Relaxed crystal structures

Sr2ScSbO6 (P21/c), relaxed in r2SCAN+rVV10:
{"group": "P2_1/c", "cell": {"a": 5.686, "b": 5.671, "c": 9.82, "beta": 125.32}, "sites": [["Sr", "4e", 0.2539, 0.0166, 0.7502], ["Sc", "2a", 0, 0, 0], ["Sb", "2d", 0.5, 0, 0.5], ["O", "4e", 0.1995, 0.0072, 0.2566], ["O", "4e", 0.2641, 0.7212, 0.0298], ["O", "4e", 0.31, 0.2329, 0.0299]]}

Ca2ScSbO6 (P21/c), relaxed in r2SCAN+rVV10:
{"group": "P2_1/c", "cell": {"a": 5.475, "b": 5.63, "c": 9.556, "beta": 124.96}, "sites": [["Ca", "4e", 0.2625, 0.0505, 0.7497], ["Sc", "2a", 0, 0, 0], ["Sb", "2d", 0.5, 0, 0.5], ["O", "4e", 0.1608, 0.033, 0.2573], ["O", "4e", 0.2577, 0.697, 0.0492], ["O", "4e", 0.3589, 0.2104, 0.052]]}

ScSbTe3 (P21/m), relaxed in r2SCAN+rVV10:
{"group": "P2_1/m", "cell": {"a": 7.429, "b": 4.166, "c": 10.635, "beta": 104.09}, "sites": [["Sc", "2e", 0.1309, 0.25, 0.1708], ["Sb", "2e", 0.3426, 0.25, 0.7938], ["Te", "2e", 0.9595, 0.25, 0.6609], ["Te", "2e", 0.5174, 0.25, 0.3479], ["Te", "2e", 0.7622, 0.25, 0.9943]]}

Mg2ScSbO6 (R3), relaxed in r2SCAN+rVV10:
{"group": "R3", "cell": {"a": 5.194, "c": 13.993}, "sites": [["Mg", "3a", 0, 0, 0], ["Mg", "3a", 0, 0, 0.4953], ["Sc", "3a", 0, 0, 0.21], ["Sb", "3a", 0, 0, 0.7027], ["O", "9b", 0.0336, 0.3468, 0.7707], ["O", "9b", 0.0405, 0.6702, 0.275]]}

Ba2ScSbO6 (Fm-3m), relaxed in r2SCAN+rVV10:
{"group": "Fm-3m", "cell": {"a": 8.195}, "sites": [["Ba", "8c", 0.25, 0.25, 0.25], ["Sc", "4a", 0, 0, 0], ["Sb", "4b", 0.5, 0.5, 0.5], ["O", "24e", 0.2568, 0, 0]]}
